Relaxed structures from a DFT study of these cases:
- 1,3-diisopropylimidazol-2-ylidene adsorbed on amorphous Si3N4 with 4.3 NH2 and 4.3 NH per nm²
- the reaction N-H* + IiPr → N* and (IiPr·H)* (IiPr = 1,3-diisopropylimidazol-2-ylidene) on amorphous Si3N4 with 4.3 NH2 and 4.3 NH per nm²

They can include metastable forms and reference structures, such as a clean host or a free molecule. Learned potentials proposed many of the starting structures, and made any amorphous part.

A slab (C9H72N94Si62), relaxed in r2SCAN+rVV10 with the first 78 atoms held:
237
Lattice="14.8504 0 0 -0.2059 15.6823 0 0 0 32.5" pbc="T T F"
H 13.02 4.703 6
H 5.492 12.544 6
H 11.577 2.737 6.169
H 2.224 5.796 6.18
H 4.048 10.578 6.169
H 9.546 13.637 6.18
H 4.895 0.087 6.398
H 6.408 2.757 6.418
H 12.217 7.928 6.398
H 13.73 10.598 6.418
H 0.223 4.558 6.589
H 7.545 12.399 6.589
H 4.157 3.87 6.727
H 11.479 11.711 6.727
H 0.017 7.137 6.786
H 7.34 14.978 6.786
Si 12.192 3.86 6.898
Si 4.664 11.701 6.898
H 9.923 7.277 7.009
H 2.395 15.118 7.009
H 13.265 0.943 7.178
H 5.736 8.784 7.178
N 12.342 7.451 7.282
N 4.814 15.292 7.282
H 1.965 1.413 7.474
N 8.97 2.868 7.483
N 0.587 4.529 7.536
Si 2.178 5.07 7.478
H 9.287 9.254 7.474
N 1.441 10.709 7.483
N 7.909 12.37 7.536
Si 9.501 12.911 7.478
N 3.631 4.099 7.553
H 8.647 6.42 7.608
H 5.314 6.986 7.606
N 10.953 11.94 7.553
H 1.118 14.262 7.608
H 12.636 14.827 7.606
Si 7.124 2.7 7.714
N 10.98 4.927 7.706
Si 14.446 10.541 7.714
N 3.452 12.768 7.706
N 5.484 6.014 7.828
N 12.807 13.855 7.828
Si 10.975 6.671 7.867
Si 13.918 7.426 7.882
Si 3.447 14.512 7.867
Si 6.389 15.267 7.882
N 8.33 5.551 8.019
N 0.802 13.392 8.019
N 13.073 3.293 8.276
N 5.545 11.134 8.276
N 2.119 1.667 8.433
Si 9.514 4.366 8.401
N 9.441 9.508 8.433
Si 1.986 12.207 8.401
N 6.909 1.189 8.522
Si 13.011 1.568 8.501
N 14.232 9.03 8.522
Si 5.483 9.41 8.501
Si 4.238 5.205 8.708
Si 11.56 13.046 8.708
Si 14.318 4.451 8.774
Si 6.811 5.541 8.783
N 2.79 6.118 8.84
Si 6.79 12.292 8.774
Si 14.133 13.382 8.783
N 10.112 13.959 8.84
Si 9.845 1.893 8.914
N 6.641 3.792 8.904
Si 2.317 9.734 8.914
N 13.964 11.633 8.904
N 11.346 1.037 8.985
N 3.818 8.878 8.985
N 14.023 6.166 9.137
N 6.495 14.007 9.137
N 10.729 7.092 9.543
N 3.201 14.934 9.543
Si 3.14 1.028 9.627
N 14.389 1.17 9.559
Si 0.963 2.195 9.616
Si 10.461 8.867 9.631
N 6.857 9.008 9.558
Si 8.282 10.03 9.614
N 9.864 3.388 9.786
Si 2.9 7.546 9.839
N 2.322 11.234 9.782
Si 10.225 15.386 9.839
N 9.028 0.707 9.887
N 1.497 8.555 9.892
N 4.625 1.684 9.996
Si 5.543 3.097 10.038
N 0.45 3.792 9.996
N 11.944 9.527 9.999
Si 12.857 10.94 10.031
N 7.765 11.627 9.999
Si 7.385 1.084 10.215
Si 14.698 8.931 10.223
N 4.678 4.535 10.344
N 6.418 6.389 10.316
N 11.998 12.379 10.346
N 13.742 14.227 10.314
N 2.153 1.869 10.808
Si 13.803 6.344 10.824
N 9.462 9.698 10.807
Si 6.284 14.184 10.825
Si 14.512 0.031 10.892
Si 6.985 7.877 10.901
N 6.784 2.479 11.096
Si 11.023 6.27 11.1
N 14.065 10.319 11.124
Si 3.505 14.099 11.103
N 6.364 0.11 11.254
N 12.511 5.335 11.285
N 13.683 7.951 11.255
N 4.995 13.169 11.291
Si 10.188 3.42 11.449
Si 2.639 11.247 11.437
Si 5.723 5.371 11.51
N 3.521 7.37 11.457
Si 13.05 13.21 11.518
N 10.839 15.212 11.459
Si 4.938 1.02 11.611
Si 0.707 4.341 11.621
N 0.396 5.975 11.593
N 8.421 7.304 11.62
Si 12.275 8.885 11.631
Si 8.026 12.18 11.621
N 7.732 13.817 11.585
N 0.901 15.155 11.612
N 9.951 5.099 11.738
N 11.714 2.662 11.836
N 4.164 10.493 11.802
N 2.437 12.928 11.762
N 11.081 7.687 12.14
N 3.559 15.514 12.14
N 2.311 4.335 12.243
N 9.626 12.155 12.249
N 13.69 0.742 12.264
Si 11.939 0.946 12.276
Si 2.697 2.67 12.26
N 6.163 8.603 12.265
Si 4.417 8.785 12.272
Si 9.99 10.483 12.27
Si 12.733 3.982 12.401
N 7.163 4.751 12.373
Si 8.523 5.777 12.42
Si 5.193 11.784 12.374
N 14.502 12.601 12.363
Si 1.002 13.629 12.415
N 9.084 2.641 12.5
Si 7.45 3.069 12.537
Si 3.108 5.93 12.542
H 0.555 6.47 12.466
N 1.543 10.458 12.48
Si 10.436 13.754 12.536
H 7.9 14.306 12.461
N 4.344 2.338 12.583
N 14.401 3.461 12.577
Si -0.082 10.918 12.567
N 6.856 11.323 12.589
N 11.619 10.128 12.664
Si 2.153 0.125 12.825
Si 9.465 7.944 12.841
N 4.759 5.669 12.899
N 12.075 13.455 12.897
Si 14.7 1.879 13.22
H 1.946 9.904 13.226
H 12.144 10.815 13.18
N 1.627 1.705 13.315
H 9.504 2.107 13.251
N 8.92 9.519 13.312
Si 7.165 9.743 13.26
H 4.804 2.594 13.45
H 5.094 5.191 13.723
N 2.133 6.505 13.824
H 12.381 13.091 13.805
N 9.439 14.329 13.809
N 11.349 0.924 13.915
N 9.019 6.618 13.881
N 3.813 8.807 13.906
N 1.501 14.483 13.869
N 6.762 2.505 14.034
N 12.197 4.513 13.956
H 11.937 5.485 14.039
N 4.663 12.104 14.008
N 14.188 10.416 14.09
H 3.715 12.46 14.071
H 2.273 7.434 14.195
H 9.579 15.256 14.186
H 6.921 1.529 14.257
H 14.052 9.444 14.323
H 3.991 9.714 14.326
H 11.65 0.111 14.445
H 11.681 1.745 14.412
H 1.699 5.852 14.455
H 4.208 8.095 14.509
H 5.272 12.727 14.526
H 9.083 13.659 14.473
H 9.641 6.192 14.554
H 13.57 11.025 14.629
H 2.132 14.089 14.552
N 14.07 1.799 14.831
H 7.037 3.061 14.833
H 12.739 4.209 14.752
N 6.674 9.766 14.906
H 10.345 11.345 15.048
H 13.835 0.858 15.12
H 5.823 10.269 15.116
H 6.716 8.893 15.413
H 14.543 13.635 15.387
H 14.713 2.179 15.515
H 9.488 9.177 15.913
H 11.257 9.233 15.899
C 12.463 12.351 15.903
C 10.292 11.153 16.122
H 8.162 11.348 16.135
H 0.831 11.596 16.114
C 10.36 9.653 16.361
H 1.877 12.983 16.481
C 14.618 13.449 16.459
H 9.024 12.852 16.574
C 9.014 11.764 16.676
N 11.478 11.818 16.674
C 0.929 12.497 16.722
H 0.776 15.322 16.736
N 13.35 12.815 16.826
H 13.893 15.392 17.09
C -0.059 14.778 17.18
H 10.379 9.431 17.431
H 8.889 11.528 17.736
H 0.964 12.212 17.777
C 11.743 11.937 18.023
C 12.938 12.571 18.12
H 0.15 14.637 18.243
H 11.079 11.58 18.789
H 13.502 12.867 18.987

A slab (C9H72N94Si62), relaxed in r2SCAN+rVV10 with the first 78 atoms held:
237
Lattice="14.8504 0 0 -0.2059 15.6823 0 0 0 32.5" pbc="T T F"
H 13.02 4.703 6
H 5.492 12.544 6
H 11.577 2.737 6.169
H 2.224 5.796 6.18
H 4.048 10.578 6.169
H 9.546 13.637 6.18
H 4.895 0.087 6.398
H 6.408 2.757 6.418
H 12.217 7.928 6.398
H 13.73 10.598 6.418
H 0.223 4.558 6.589
H 7.545 12.399 6.589
H 4.157 3.87 6.727
H 11.479 11.711 6.727
H 0.017 7.137 6.786
H 7.34 14.978 6.786
Si 12.192 3.86 6.898
Si 4.664 11.701 6.898
H 9.923 7.277 7.009
H 2.395 15.118 7.009
H 13.265 0.943 7.178
H 5.736 8.784 7.178
N 12.342 7.451 7.282
N 4.814 15.292 7.282
H 1.965 1.413 7.474
N 8.97 2.868 7.483
N 0.587 4.529 7.536
Si 2.178 5.07 7.478
H 9.287 9.254 7.474
N 1.441 10.709 7.483
N 7.909 12.37 7.536
Si 9.501 12.911 7.478
N 3.631 4.099 7.553
H 8.647 6.42 7.608
H 5.314 6.986 7.606
N 10.953 11.94 7.553
H 1.118 14.262 7.608
H 12.636 14.827 7.606
Si 7.124 2.7 7.714
N 10.98 4.927 7.706
Si 14.446 10.541 7.714
N 3.452 12.768 7.706
N 5.484 6.014 7.828
N 12.807 13.855 7.828
Si 10.975 6.671 7.867
Si 13.918 7.426 7.882
Si 3.447 14.512 7.867
Si 6.389 15.267 7.882
N 8.33 5.551 8.019
N 0.802 13.392 8.019
N 13.073 3.293 8.276
N 5.545 11.134 8.276
N 2.119 1.667 8.433
Si 9.514 4.366 8.401
N 9.441 9.508 8.433
Si 1.986 12.207 8.401
N 6.909 1.189 8.522
Si 13.011 1.568 8.501
N 14.232 9.03 8.522
Si 5.483 9.41 8.501
Si 4.238 5.205 8.708
Si 11.56 13.046 8.708
Si 14.318 4.451 8.774
Si 6.811 5.541 8.783
N 2.79 6.118 8.84
Si 6.79 12.292 8.774
Si 14.133 13.382 8.783
N 10.112 13.959 8.84
Si 9.845 1.893 8.914
N 6.641 3.792 8.904
Si 2.317 9.734 8.914
N 13.964 11.633 8.904
N 11.346 1.037 8.985
N 3.818 8.878 8.985
N 14.023 6.166 9.137
N 6.495 14.007 9.137
N 10.729 7.092 9.543
N 3.201 14.934 9.543
Si 3.135 1.024 9.63
N 14.386 1.162 9.559
Si 0.959 2.188 9.616
Si 10.465 8.869 9.634
N 6.86 9.011 9.558
Si 8.284 10.038 9.613
N 9.849 3.394 9.785
Si 2.901 7.545 9.837
N 2.339 11.231 9.784
Si 10.228 15.388 9.839
N 9.029 0.712 9.898
N 1.5 8.548 9.887
N 4.617 1.685 10.003
Si 5.542 3.094 10.04
N 0.449 3.787 9.995
N 11.939 9.535 10.032
Si 12.87 10.937 10.038
N 7.77 11.633 9.997
Si 7.38 1.083 10.217
Si 14.704 8.924 10.215
N 4.679 4.535 10.344
N 6.422 6.388 10.316
N 11.998 12.371 10.339
N 13.735 14.224 10.323
N 2.138 1.855 10.813
Si 13.811 6.344 10.823
N 9.466 9.708 10.808
Si 6.265 14.184 10.824
Si 14.51 0.03 10.905
Si 6.987 7.876 10.892
N 6.792 2.485 11.093
Si 11.038 6.271 11.109
N 14.108 10.318 11.087
Si 3.486 14.092 11.1
N 13.684 7.947 11.244
N 6.35 0.113 11.251
N 12.523 5.329 11.292
N 4.975 13.162 11.266
Si 10.174 3.423 11.44
Si 2.655 11.249 11.446
Si 5.722 5.371 11.508
N 3.52 7.363 11.457
Si 13.039 13.198 11.517
N 10.849 15.222 11.459
Si 4.916 1.004 11.616
Si 0.706 4.337 11.617
N 0.409 5.975 11.585
N 8.431 7.314 11.61
Si 8.024 12.19 11.619
N 7.707 13.821 11.598
N 0.885 15.132 11.633
Si 12.285 8.879 11.65
N 11.696 2.658 11.79
N 9.963 5.102 11.76
N 4.186 10.497 11.827
N 2.419 12.925 11.758
N 3.54 15.503 12.142
N 2.307 4.316 12.247
N 11.093 7.684 12.156
Si 10.019 10.521 12.245
N 9.629 12.183 12.233
N 13.693 0.768 12.265
Si 11.95 0.953 12.27
Si 2.685 2.647 12.269
N 6.167 8.585 12.266
Si 4.414 8.785 12.271
Si 12.731 3.94 12.368
N 7.168 4.759 12.373
Si 8.522 5.79 12.418
Si 5.207 11.821 12.394
N 14.476 12.56 12.375
Si 0.977 13.598 12.432
N 9.087 2.683 12.536
Si 7.441 3.074 12.54
Si 3.106 5.913 12.538
H 0.557 6.473 12.457
N 1.566 10.468 12.5
Si 10.43 13.778 12.54
H 7.858 14.302 12.481
N 4.335 2.326 12.589
N 14.393 3.469 12.577
N 11.673 10.209 12.612
Si -0.08 10.865 12.556
N 6.871 11.307 12.579
Si 2.138 0.091 12.85
Si 9.474 7.967 12.824
N 4.757 5.655 12.899
N 12.073 13.498 12.907
H 9.46 1.995 13.177
Si 7.171 9.727 13.218
H 1.991 9.862 13.193
N 1.623 1.68 13.33
Si 14.706 1.883 13.259
N 8.95 9.55 13.31
H 4.792 2.589 13.455
H 11.902 10.358 13.592
H 5.085 5.16 13.715
H 12.311 12.877 13.674
N 2.141 6.466 13.837
N 9.443 14.373 13.81
N 11.375 0.992 13.913
N 9.004 6.648 13.876
N 3.811 8.756 13.907
N 1.477 14.45 13.887
N 6.739 2.496 14.025
N 12.202 4.262 14.003
N 14.217 10.12 13.997
N 4.773 12.404 13.955
H 11.26 4.634 14.055
H 3.842 12.781 14.066
H 6.802 1.497 14.191
H 2.184 7.409 14.189
H 9.671 15.281 14.196
H 11.512 1.921 14.301
H 1.645 5.81 14.416
H 4.072 7.914 14.41
H 4.219 9.534 14.418
H 11.836 0.327 14.523
H 12.814 4.885 14.516
H 9.093 13.714 14.487
H 9.608 6.244 14.577
H 0.093 9.742 14.59
H 13.491 10.553 14.574
H 2.069 14.057 14.604
H 5.033 11.827 14.744
H 7.089 2.973 14.846
N 6.528 9.663 14.828
N 14.226 1.771 14.911
H 13.437 2.34 15.187
H 6.42 8.719 15.18
H 10.477 9.434 15.198
H 13.656 13.124 15.205
H 12.651 8.286 15.387
H 0.152 1.943 15.535
H 7.107 10.171 15.487
H 11.349 7.124 15.66
C 12.12 11.246 15.859
H 11.661 14.405 15.962
H 13.144 15.396 16.004
C 11.839 8.012 16.064
C 10.838 9.155 16.189
C 13.475 13.288 16.269
C 12.631 14.539 16.447
H 9.053 8.027 16.51
H 0.517 14.231 16.536
N 11.512 10.358 16.693
N 12.727 12.106 16.718
H 0.555 12.484 16.832
H 12.258 7.758 17.042
C 9.633 8.786 17.037
C -0.031 13.395 16.97
H 8.991 9.654 17.2
H 12.458 14.743 17.508
H 9.924 8.38 18.008
C 11.73 10.656 18.022
C 12.494 11.777 18.038
H -0.146 13.58 18.04
H 11.332 10.073 18.834
H 12.871 12.351 18.866

A slab (C9H72N94Si62), relaxed in r2SCAN+rVV10 with the first 78 atoms held:
237
Lattice="14.8504 0 0 -0.2059 15.6823 0 0 0 32.5" pbc="T T F"
H 13.02 4.703 6
H 5.492 12.544 6
H 11.577 2.737 6.169
H 2.224 5.796 6.18
H 4.048 10.578 6.169
H 9.546 13.637 6.18
H 4.895 0.087 6.398
H 6.408 2.757 6.418
H 12.217 7.928 6.398
H 13.73 10.598 6.418
H 0.223 4.558 6.589
H 7.545 12.399 6.589
H 4.157 3.87 6.727
H 11.479 11.711 6.727
H 0.017 7.137 6.786
H 7.34 14.978 6.786
Si 12.192 3.86 6.898
Si 4.664 11.701 6.898
H 9.923 7.277 7.009
H 2.395 15.118 7.009
H 13.265 0.943 7.178
H 5.736 8.784 7.178
N 12.342 7.451 7.282
N 4.814 15.292 7.282
H 1.965 1.413 7.474
N 8.97 2.868 7.483
N 0.587 4.529 7.536
Si 2.178 5.07 7.478
H 9.287 9.254 7.474
N 1.441 10.709 7.483
N 7.909 12.37 7.536
Si 9.501 12.911 7.478
N 3.631 4.099 7.553
H 8.647 6.42 7.608
H 5.314 6.986 7.606
N 10.953 11.94 7.553
H 1.118 14.262 7.608
H 12.636 14.827 7.606
Si 7.124 2.7 7.714
N 10.98 4.927 7.706
Si 14.446 10.541 7.714
N 3.452 12.768 7.706
N 5.484 6.014 7.828
N 12.807 13.855 7.828
Si 10.975 6.671 7.867
Si 13.918 7.426 7.882
Si 3.447 14.512 7.867
Si 6.389 15.267 7.882
N 8.33 5.551 8.019
N 0.802 13.392 8.019
N 13.073 3.293 8.276
N 5.545 11.134 8.276
N 2.119 1.667 8.433
Si 9.514 4.366 8.401
N 9.441 9.508 8.433
Si 1.986 12.207 8.401
N 6.909 1.189 8.522
Si 13.011 1.568 8.501
N 14.232 9.03 8.522
Si 5.483 9.41 8.501
Si 4.238 5.205 8.708
Si 11.56 13.046 8.708
Si 14.318 4.451 8.774
Si 6.811 5.541 8.783
N 2.79 6.118 8.84
Si 6.79 12.292 8.774
Si 14.133 13.382 8.783
N 10.112 13.959 8.84
Si 9.845 1.893 8.914
N 6.641 3.792 8.904
Si 2.317 9.734 8.914
N 13.964 11.633 8.904
N 11.346 1.037 8.985
N 3.818 8.878 8.985
N 14.023 6.166 9.137
N 6.495 14.007 9.137
N 10.729 7.092 9.543
N 3.201 14.934 9.543
Si 3.138 1.026 9.628
N 14.387 1.171 9.561
Si 0.962 2.195 9.616
Si 10.458 8.867 9.636
N 6.858 9.007 9.559
Si 8.281 10.033 9.612
N 9.858 3.391 9.787
Si 2.9 7.546 9.839
N 2.337 11.233 9.787
Si 10.223 15.386 9.836
N 9.027 0.71 9.892
N 1.498 8.551 9.893
N 4.623 1.682 10.001
Si 5.543 3.095 10.04
N 0.447 3.793 9.999
N 11.928 9.544 10.039
Si 12.872 10.937 10.038
N 7.77 11.632 9.994
Si 7.381 1.084 10.216
Si 14.698 8.923 10.219
N 4.679 4.534 10.344
N 6.425 6.384 10.317
N 12.001 12.373 10.342
N 13.735 14.233 10.31
N 2.147 1.865 10.808
Si 13.797 6.343 10.82
N 9.457 9.7 10.807
Si 6.268 14.184 10.821
Si 14.512 0.031 10.895
Si 6.988 7.873 10.899
N 6.791 2.483 11.095
Si 11.027 6.264 11.108
N 14.101 10.316 11.095
Si 3.491 14.1 11.101
N 13.669 7.946 11.239
N 6.358 0.111 11.257
N 12.511 5.321 11.273
N 4.98 13.167 11.271
Si 10.183 3.416 11.447
Si 5.725 5.367 11.511
N 3.516 7.368 11.459
Si 2.654 11.261 11.452
Si 13.049 13.206 11.503
N 10.835 15.208 11.456
Si 4.922 1.01 11.617
Si 0.706 4.343 11.622
N 0.394 5.979 11.598
N 8.427 7.308 11.626
Si 12.263 8.869 11.649
Si 8.032 12.178 11.615
N 7.719 13.817 11.591
N 0.893 15.144 11.616
N 11.708 2.652 11.817
N 9.959 5.094 11.763
N 4.186 10.505 11.827
N 2.424 12.939 11.757
N 3.542 15.511 12.143
N 2.308 4.326 12.242
N 11.083 7.669 12.158
N 9.64 12.165 12.221
N 13.686 0.749 12.263
Si 11.934 0.94 12.268
Si 2.688 2.658 12.264
N 6.162 8.589 12.265
Si 4.411 8.79 12.273
Si 10.025 10.497 12.25
N 14.482 12.574 12.348
Si 12.735 3.969 12.382
N 7.168 4.752 12.378
Si 8.522 5.782 12.43
Si 5.212 11.822 12.396
Si 0.979 13.611 12.422
N 9.087 2.657 12.521
Si 7.447 3.068 12.541
Si 3.106 5.92 12.545
H 0.498 6.478 12.474
N 1.565 10.516 12.529
Si 10.436 13.754 12.533
H 7.824 14.309 12.468
N 4.337 2.332 12.588
N 14.399 3.468 12.585
Si -0.091 10.879 12.558
N 6.878 11.308 12.58
N 11.672 10.17 12.665
Si 2.135 0.107 12.842
Si 9.468 7.957 12.849
N 4.757 5.658 12.895
N 12.088 13.517 12.892
Si 14.691 1.879 13.221
H 9.502 2.053 13.223
Si 7.173 9.723 13.222
H 1.961 9.826 13.158
N 1.614 1.696 13.317
N 8.946 9.545 13.314
H 4.8 2.609 13.446
H 5.091 5.195 13.728
H 11.687 9.992 13.689
H 12.406 12.965 13.676
N 11.315 0.915 13.896
N 2.185 6.446 13.888
N 9.003 6.634 13.888
N 3.783 8.772 13.894
N 9.516 14.263 13.892
N 1.453 14.473 13.878
N 6.745 2.499 14.029
N 12.275 4.517 13.959
H 11.307 4.802 14.046
N 14.264 10.138 14.017
N 4.794 12.411 13.96
H 2.074 7.416 14.137
H 3.865 12.792 14.077
H 9.409 15.234 14.142
H 6.811 1.506 14.216
H 1.519 5.825 14.318
H 8.809 13.653 14.269
H 11.514 0.053 14.392
H 11.749 1.663 14.428
H 3.975 7.926 14.419
H 4.176 9.548 14.418
H 13.346 10.19 14.442
H 9.587 6.25 14.617
H 2.013 14.089 14.626
H 12.518 3.868 14.699
H 0.127 10.073 14.728
H 5.049 11.821 14.741
N 14.039 1.816 14.831
H 7.066 3 14.847
N 6.528 9.651 14.83
H 11.95 7.465 14.958
H 6.352 8.703 15.143
H 13.913 0.865 15.159
H 11.044 12.121 15.238
H 14.352 7.751 15.323
H 14.645 2.285 15.495
H 13.891 6.047 15.46
H 7.151 10.082 15.504
H 13.436 12.679 15.712
C 11.762 9.817 15.766
C 13.802 7.029 15.929
H 12.393 14.09 15.931
C 12.329 7.407 15.982
H 11.574 5.426 16.318
C 11.39 12.212 16.27
C 12.629 13.097 16.318
N 12.147 8.759 16.526
N 11.723 10.84 16.66
H 9.957 13.738 16.736
C 11.499 6.411 16.778
H 10.45 6.714 16.811
H 14.239 6.991 16.93
H 9.385 12.096 17.075
C 10.251 12.76 17.117
H 12.989 13.208 17.344
H 11.861 6.323 17.805
C 12.352 9.112 17.846
C 12.083 10.439 17.931
H 10.549 12.875 18.161
H 12.657 8.415 18.606
H 12.112 11.103 18.778

A slab (C9H72N94Si62), relaxed in r2SCAN+rVV10 with the first 78 atoms held:
237
Lattice="14.8504 0 0 -0.2059 15.6823 0 0 0 32.5" pbc="T T F"
H 13.02 4.703 6
H 5.492 12.544 6
H 11.577 2.737 6.169
H 2.224 5.796 6.18
H 4.048 10.578 6.169
H 9.546 13.637 6.18
H 4.895 0.087 6.398
H 6.408 2.757 6.418
H 12.217 7.928 6.398
H 13.73 10.598 6.418
H 0.223 4.558 6.589
H 7.545 12.399 6.589
H 4.157 3.87 6.727
H 11.479 11.711 6.727
H 0.017 7.137 6.786
H 7.34 14.978 6.786
Si 12.192 3.86 6.898
Si 4.664 11.701 6.898
H 9.923 7.277 7.009
H 2.395 15.118 7.009
H 13.265 0.943 7.178
H 5.736 8.784 7.178
N 12.342 7.451 7.282
N 4.814 15.292 7.282
H 1.965 1.413 7.474
N 8.97 2.868 7.483
N 0.587 4.529 7.536
Si 2.178 5.07 7.478
H 9.287 9.254 7.474
N 1.441 10.709 7.483
N 7.909 12.37 7.536
Si 9.501 12.911 7.478
N 3.631 4.099 7.553
H 8.647 6.42 7.608
H 5.314 6.986 7.606
N 10.953 11.94 7.553
H 1.118 14.262 7.608
H 12.636 14.827 7.606
Si 7.124 2.7 7.714
N 10.98 4.927 7.706
Si 14.446 10.541 7.714
N 3.452 12.768 7.706
N 5.484 6.014 7.828
N 12.807 13.855 7.828
Si 10.975 6.671 7.867
Si 13.918 7.426 7.882
Si 3.447 14.512 7.867
Si 6.389 15.267 7.882
N 8.33 5.551 8.019
N 0.802 13.392 8.019
N 13.073 3.293 8.276
N 5.545 11.134 8.276
N 2.119 1.667 8.433
Si 9.514 4.366 8.401
N 9.441 9.508 8.433
Si 1.986 12.207 8.401
N 6.909 1.189 8.522
Si 13.011 1.568 8.501
N 14.232 9.03 8.522
Si 5.483 9.41 8.501
Si 4.238 5.205 8.708
Si 11.56 13.046 8.708
Si 14.318 4.451 8.774
Si 6.811 5.541 8.783
N 2.79 6.118 8.84
Si 6.79 12.292 8.774
Si 14.133 13.382 8.783
N 10.112 13.959 8.84
Si 9.845 1.893 8.914
N 6.641 3.792 8.904
Si 2.317 9.734 8.914
N 13.964 11.633 8.904
N 11.346 1.037 8.985
N 3.818 8.878 8.985
N 14.023 6.166 9.137
N 6.495 14.007 9.137
N 10.729 7.092 9.543
N 3.201 14.934 9.543
Si 3.128 1.019 9.637
N 14.384 1.165 9.558
Si 0.956 2.19 9.612
Si 10.46 8.867 9.63
N 6.86 9.013 9.561
Si 8.285 10.036 9.617
N 9.842 3.391 9.786
Si 2.907 7.546 9.842
N 2.319 11.235 9.783
Si 10.222 15.387 9.841
N 9.024 0.72 9.905
N 1.502 8.551 9.895
N 4.608 1.693 9.988
Si 5.522 3.097 10.009
N 0.443 3.787 9.996
N 11.945 9.524 9.999
Si 12.865 10.936 10.039
N 7.773 11.634 9.997
Si 7.366 1.076 10.218
Si 14.706 8.924 10.216
N 4.678 4.539 10.339
N 6.427 6.393 10.305
N 12.001 12.376 10.344
N 13.745 14.229 10.317
N 2.126 1.85 10.812
Si 13.817 6.34 10.829
N 9.469 9.706 10.811
Si 6.282 14.175 10.824
Si 14.521 0.033 10.902
Si 6.991 7.878 10.9
N 6.686 2.451 11.141
Si 11.037 6.256 11.102
N 14.109 10.32 11.096
Si 3.511 14.126 11.114
N 6.351 0.097 11.234
N 12.527 5.322 11.288
N 13.684 7.949 11.254
N 4.992 13.171 11.297
Si 10.169 3.414 11.444
Si 2.652 11.265 11.436
Si 5.755 5.354 11.489
N 3.531 7.368 11.458
Si 13.049 13.21 11.509
N 10.843 15.208 11.458
Si 4.975 1.076 11.624
Si 0.706 4.335 11.619
N 0.411 5.973 11.597
N 8.433 7.304 11.616
Si 12.255 8.855 11.614
Si 8.029 12.178 11.624
N 7.728 13.815 11.595
N 0.903 15.138 11.621
N 11.691 2.643 11.792
N 9.973 5.088 11.759
N 4.174 10.494 11.779
N 2.444 12.943 11.76
N 11.085 7.667 12.143
N 3.562 15.559 12.14
N 2.311 4.306 12.229
N 13.698 0.755 12.267
Si 11.954 0.939 12.268
Si 2.661 2.631 12.278
N 7.198 4.732 12.318
N 6.165 8.59 12.269
Si 4.422 8.792 12.268
Si 10.014 10.498 12.269
N 9.631 12.165 12.25
Si 12.724 3.934 12.371
Si 8.534 5.775 12.417
Si 5.204 11.777 12.37
N 14.491 12.59 12.373
Si 0.998 13.615 12.426
N 9.079 2.675 12.542
Si 3.12 5.899 12.526
H 0.578 6.446 12.483
N 1.562 10.514 12.52
Si -0.082 10.907 12.543
Si 10.432 13.761 12.544
H 7.877 14.308 12.472
Si 7.431 3.047 12.568
N 14.388 3.466 12.58
N 11.664 10.174 12.586
N 6.866 11.298 12.575
N 4.308 2.309 12.695
Si 2.15 0.101 12.844
Si 9.472 7.946 12.844
H 4.753 3.21 12.853
N 4.757 5.507 12.859
N 12.085 13.503 12.898
H 9.423 1.878 13.065
H 1.954 9.871 13.198
N 1.607 1.67 13.326
Si 14.699 1.894 13.267
N 8.953 9.528 13.327
Si 7.181 9.716 13.267
H 12.121 10.428 13.456
H 12.422 13.031 13.725
H 5.168 5.497 13.779
N 2.17 6.535 13.792
N 9.457 14.339 13.827
N 11.35 0.964 13.904
N 9.013 6.621 13.871
N 3.839 8.866 13.906
N 1.486 14.463 13.883
N 6.841 2.399 14.038
N 12.202 4.251 14.004
N 14.076 10.329 14.029
N 4.672 12.085 14.001
H 11.264 4.63 14.076
H 2.375 7.484 14.084
H 3.748 12.495 14.067
H 5.909 2.039 14.17
H 14.19 9.341 14.226
H 9.648 15.252 14.216
H 11.474 1.889 14.303
H 3.983 9.798 14.286
H 11.785 0.286 14.519
H 12.829 4.848 14.531
H 9.072 13.675 14.48
H 2.009 5.933 14.588
H 9.565 6.239 14.624
H 4.202 8.189 14.567
H 5.311 12.644 14.552
H 2.065 14.081 14.616
H 7.502 2.02 14.697
H 14.38 10.846 14.845
N 14.243 1.911 14.917
N 6.715 9.568 14.91
H 13.346 2.303 15.164
H 5.884 10.044 15.226
H 5.95 6.776 15.264
H 2.221 2.964 15.362
H 14.45 1.087 15.464
H 4.903 3.592 15.629
H 6.607 5.154 15.597
H 7.476 9.723 15.556
H 0.2 6.715 15.733
H 0.186 4.228 15.766
C 2.712 3.787 15.862
C 4.024 4.099 15.992
C 6.316 6.108 16.046
H 7.223 6.572 16.433
N 2.016 4.806 16.494
C 0.553 4.776 16.639
N 4.069 5.292 16.697
C -0.032 6.178 16.655
H 13.733 6.113 16.758
C 2.834 5.754 17.041
C 5.307 5.92 17.169
H 0.369 6.752 17.489
H 4.984 6.894 17.543
H 0.613 2.99 17.858
C 0.18 3.991 17.89
H 13.946 3.894 17.967
H 6.206 4.121 17.975
C 5.888 5.108 18.321
H 6.757 5.616 18.742
H 0.551 4.506 18.778
H 5.144 4.975 19.107
